Relaxed structures: P21/m TiS3(001) on P42/mnm SnO2(110)

4 cells of TiS3(001) on 3 of SnO2(110), with [010] along [1-10]; the film is strained by −1.2% and −3.6% in the plane and +1.4% along its normal. The learned potential PET-MAD placed the film on the substrate, for up to three pairs of terminations. DFT then relaxed up to 6 Å on each side of the interface, with the rest of the substrate held and the rest of the film rigid, and the same atoms of each slab alone.

The interface (72 O, 72 S, 36 Sn and 24 Ti atoms), relaxed in r2SCAN+rVV10:
204
Lattice="0 6.7203 0 -9.6145 0 0 0 0 60.48" pbc="T T F"
O -6.411 0 7.544
O -3.206 0 7.544
O -0.001 0 7.544
O -8.012 2.111 8.717
O -4.807 2.111 8.717
O -1.602 2.111 8.717
O -8.013 4.6 8.714
O -4.808 4.6 8.714
O -1.603 4.6 8.714
Sn -8.012 6.716 8.709
Sn -4.808 6.716 8.709
Sn -1.603 6.716 8.709
Sn -6.411 3.356 8.979
Sn -3.206 3.356 8.979
Sn -0.001 3.356 8.979
O -9.613 6.716 10.157
O -6.408 6.716 10.157
O -3.203 6.716 10.157
O -6.41 3.359 10.973
O -3.205 3.359 10.973
O -0.001 3.359 10.973
Sn -6.41 6.718 12.203
Sn -3.205 6.718 12.203
Sn 0 6.718 12.203
O -8.012 1.313 12.25
O -4.807 1.313 12.25
O -1.602 1.313 12.25
Sn -8.012 3.358 12.292
Sn -4.808 3.358 12.292
Sn -1.603 3.358 12.292
O -8.012 5.403 12.251
O -4.807 5.403 12.251
O -1.603 5.403 12.251
O -6.41 3.36 13.549
O -3.205 3.36 13.549
O 0 3.36 13.549
O -6.41 0 14.297
O -3.205 0 14.297
O 0 0 14.297
Sn -8.012 0 15.603
Sn -4.807 0 15.603
Sn -1.602 0 15.603
O -8.012 2.054 15.603
O -4.807 2.054 15.603
O -1.602 2.054 15.603
Sn -6.41 3.36 15.603
Sn -3.205 3.36 15.603
Sn 0 3.36 15.603
O -8.012 4.666 15.603
O -4.807 4.666 15.603
O -1.602 4.666 15.603
O -6.41 0 16.909
O -3.205 0 16.909
O 0 0 16.909
O -6.41 3.36 17.657
O -3.205 3.36 17.657
O 0 3.36 17.657
Sn -6.41 0 18.963
Sn -3.205 0 18.963
Sn 0 0 18.963
O -8.012 1.306 18.963
O -4.807 1.306 18.963
O -1.602 1.306 18.963
Sn -8.012 3.36 18.963
Sn -4.807 3.36 18.963
Sn -1.602 3.36 18.963
O -8.012 5.414 18.963
O -4.807 5.414 18.963
O -1.602 5.414 18.963
O -6.41 3.36 20.269
O -3.205 3.36 20.269
O 0 3.36 20.269
O -6.41 0 21.017
O -3.205 0 21.017
O 0 0 21.017
Sn -8.012 0.002 22.28
Sn -4.807 0.001 22.281
Sn -1.603 0.001 22.28
O -8.012 2.045 22.315
O -4.808 2.044 22.315
O -1.603 2.044 22.315
O -8.012 4.679 22.316
O -4.807 4.679 22.315
O -1.603 4.679 22.316
Sn -6.41 3.362 22.356
Sn -3.205 3.361 22.357
Sn 0 3.362 22.357
O -6.41 0.002 23.608
O -3.205 0.002 23.608
O -0.001 0.002 23.605
O -6.409 3.364 24.396
O -3.206 3.362 24.395
O -0.001 3.364 24.394
Sn -6.411 0.003 25.601
Sn -3.205 0.003 25.602
Sn -0.001 0.003 25.595
O -8.014 1.252 25.832
O -4.808 1.252 25.84
O -1.603 1.253 25.836
Sn -8.012 3.363 25.832
Sn -4.811 3.364 25.832
Sn -1.603 3.364 25.831
O -8.014 5.474 25.834
O -4.808 5.474 25.836
O -1.603 5.474 25.833
O -6.413 3.363 27.005
O -3.207 3.367 26.999
O 0 3.364 26.997
S -8.242 1.683 29.455
S -5.467 1.68 29.481
S -3.432 1.658 29.48
S -0.663 1.681 29.488
S -8.23 5.045 29.472
S -5.454 5.063 29.463
S -3.419 5.068 29.498
S -0.651 5.067 29.469
Ti -9.249 0.009 30.987
Ti -4.449 0.007 30.999
Ti -9.253 3.369 30.976
Ti -4.445 3.368 30.977
S -6.851 0.008 31.922
S -2.041 0.009 31.925
S -6.849 3.369 31.914
S -2.042 3.369 31.915
S -9.251 1.693 32.775
S -4.445 1.696 32.78
S -9.253 5.044 32.775
S -4.447 5.039 32.78
Ti -6.849 1.687 33.709
Ti -2.042 1.687 33.709
Ti -6.849 5.047 33.709
Ti -2.042 5.047 33.709
S -7.858 0.047 35.231
S -3.05 0.047 35.231
S -5.832 3.334 35.218
S -1.024 3.334 35.218
S -7.858 3.408 35.231
S -3.05 3.408 35.231
S -5.832 6.694 35.218
S -1.024 6.694 35.218
S -9.346 1.655 38.311
S -6.564 1.705 38.338
S -4.539 1.655 38.311
S -1.757 1.705 38.338
S -9.346 5.015 38.311
S -4.539 5.015 38.311
S -6.564 5.065 38.338
S -1.757 5.065 38.338
Ti -5.542 0.001 39.838
Ti -0.735 0.001 39.838
Ti -5.542 3.361 39.838
Ti -0.735 3.361 39.838
S -7.947 0.007 40.776
S -3.14 0.007 40.776
S -7.947 3.367 40.776
S -3.14 3.367 40.776
S -5.543 1.681 41.632
S -0.736 1.681 41.632
S -5.543 5.041 41.632
S -0.736 5.041 41.632
Ti -7.945 1.687 42.57
Ti -3.138 1.687 42.57
Ti -7.945 5.047 42.57
Ti -3.138 5.047 42.57
S -8.953 0.047 44.092
S -4.146 0.047 44.092
S -6.928 3.334 44.079
S -2.12 3.334 44.079
S -8.953 3.408 44.092
S -4.146 3.408 44.092
S -6.928 6.694 44.079
S -2.12 6.694 44.079
S -7.66 1.705 47.199
S -5.635 1.655 47.172
S -2.853 1.705 47.199
S -0.828 1.655 47.172
S -5.635 5.015 47.172
S -0.828 5.015 47.172
S -7.66 5.065 47.199
S -2.853 5.065 47.199
Ti -6.638 0.001 48.7
Ti -1.831 0.001 48.7
Ti -6.638 3.361 48.7
Ti -1.831 3.361 48.7
S -9.041 3.358 49.633
S -4.234 3.358 49.633
S -9.041 6.718 49.633
S -4.234 6.718 49.633
S -6.639 1.68 50.479
S -1.831 1.68 50.479
S -6.639 5.04 50.479
S -1.831 5.04 50.479
Ti -9.041 1.68 51.417
Ti -4.234 1.68 51.417
Ti -9.041 5.04 51.417
Ti -4.234 5.04 51.417
S -5.25 0.019 52.923
S -0.443 0.019 52.923
S -8.033 3.339 52.928
S -3.225 3.339 52.928
S -5.25 3.379 52.923
S -0.443 3.379 52.923
S -8.033 6.699 52.928
S -3.225 6.699 52.928

The strained slab of P21/m TiS3(001) alone (72 S and 24 Ti atoms), relaxed in r2SCAN+rVV10:
96
Lattice="0 6.7203 0 -9.6145 0 0 0 0 38.4" pbc="T T F"
S -8.242 1.684 7.466
S -5.469 1.693 7.476
S -3.434 1.685 7.466
S -0.662 1.693 7.476
S -8.239 5.044 7.47
S -3.431 5.045 7.47
S -5.466 5.053 7.473
S -0.659 5.053 7.473
Ti -9.255 0.009 8.982
Ti -4.448 0.009 8.982
Ti -9.255 3.369 8.982
Ti -4.448 3.369 8.982
S -6.852 0.009 9.916
S -2.045 0.009 9.916
S -6.852 3.369 9.916
S -2.045 3.369 9.916
S -9.254 1.688 10.774
S -4.447 1.688 10.774
S -9.255 5.049 10.774
S -4.447 5.049 10.774
Ti -6.851 1.688 11.706
Ti -2.044 1.688 11.706
Ti -6.851 5.048 11.706
Ti -2.044 5.048 11.706
S -7.859 0.048 13.228
S -3.052 0.048 13.228
S -5.834 3.335 13.215
S -1.026 3.335 13.215
S -7.859 3.408 13.228
S -3.052 3.408 13.228
S -5.834 6.695 13.215
S -1.026 6.695 13.215
S -9.348 1.656 16.308
S -6.566 1.706 16.335
S -4.541 1.656 16.308
S -1.759 1.706 16.335
S -9.348 5.016 16.308
S -4.541 5.016 16.308
S -6.566 5.066 16.335
S -1.759 5.066 16.335
Ti -5.544 0.002 17.836
Ti -0.737 0.002 17.836
Ti -5.544 3.362 17.836
Ti -0.737 3.362 17.836
S -7.949 0.008 18.773
S -3.142 0.008 18.773
S -7.949 3.368 18.773
S -3.142 3.368 18.773
S -5.545 1.681 19.629
S -0.738 1.681 19.629
S -5.545 5.041 19.629
S -0.738 5.041 19.629
Ti -7.947 1.688 20.567
Ti -3.14 1.688 20.567
Ti -7.947 5.048 20.567
Ti -3.14 5.048 20.567
S -8.955 0.048 22.089
S -4.148 0.048 22.089
S -6.929 3.335 22.076
S -2.122 3.335 22.076
S -8.955 3.408 22.089
S -4.148 3.408 22.089
S -6.929 6.695 22.076
S -2.122 6.695 22.076
S -7.662 1.706 25.196
S -5.637 1.656 25.169
S -2.854 1.706 25.196
S -0.829 1.656 25.169
S -5.637 5.016 25.169
S -0.829 5.016 25.169
S -7.662 5.066 25.196
S -2.854 5.066 25.196
Ti -6.64 0.002 26.697
Ti -1.833 0.002 26.697
Ti -6.64 3.362 26.697
Ti -1.833 3.362 26.697
S -9.043 3.359 27.63
S -4.236 3.359 27.63
S -9.043 6.719 27.63
S -4.236 6.719 27.63
S -6.641 1.68 28.476
S -1.833 1.68 28.476
S -6.641 5.04 28.476
S -1.833 5.04 28.476
Ti -9.043 1.681 29.415
Ti -4.236 1.681 29.415
Ti -9.043 5.041 29.415
Ti -4.236 5.041 29.415
S -5.252 0.019 30.92
S -0.445 0.019 30.92
S -8.034 3.34 30.925
S -3.227 3.34 30.925
S -5.252 3.38 30.92
S -0.445 3.38 30.92
S -8.034 6.7 30.925
S -3.227 6.7 30.925
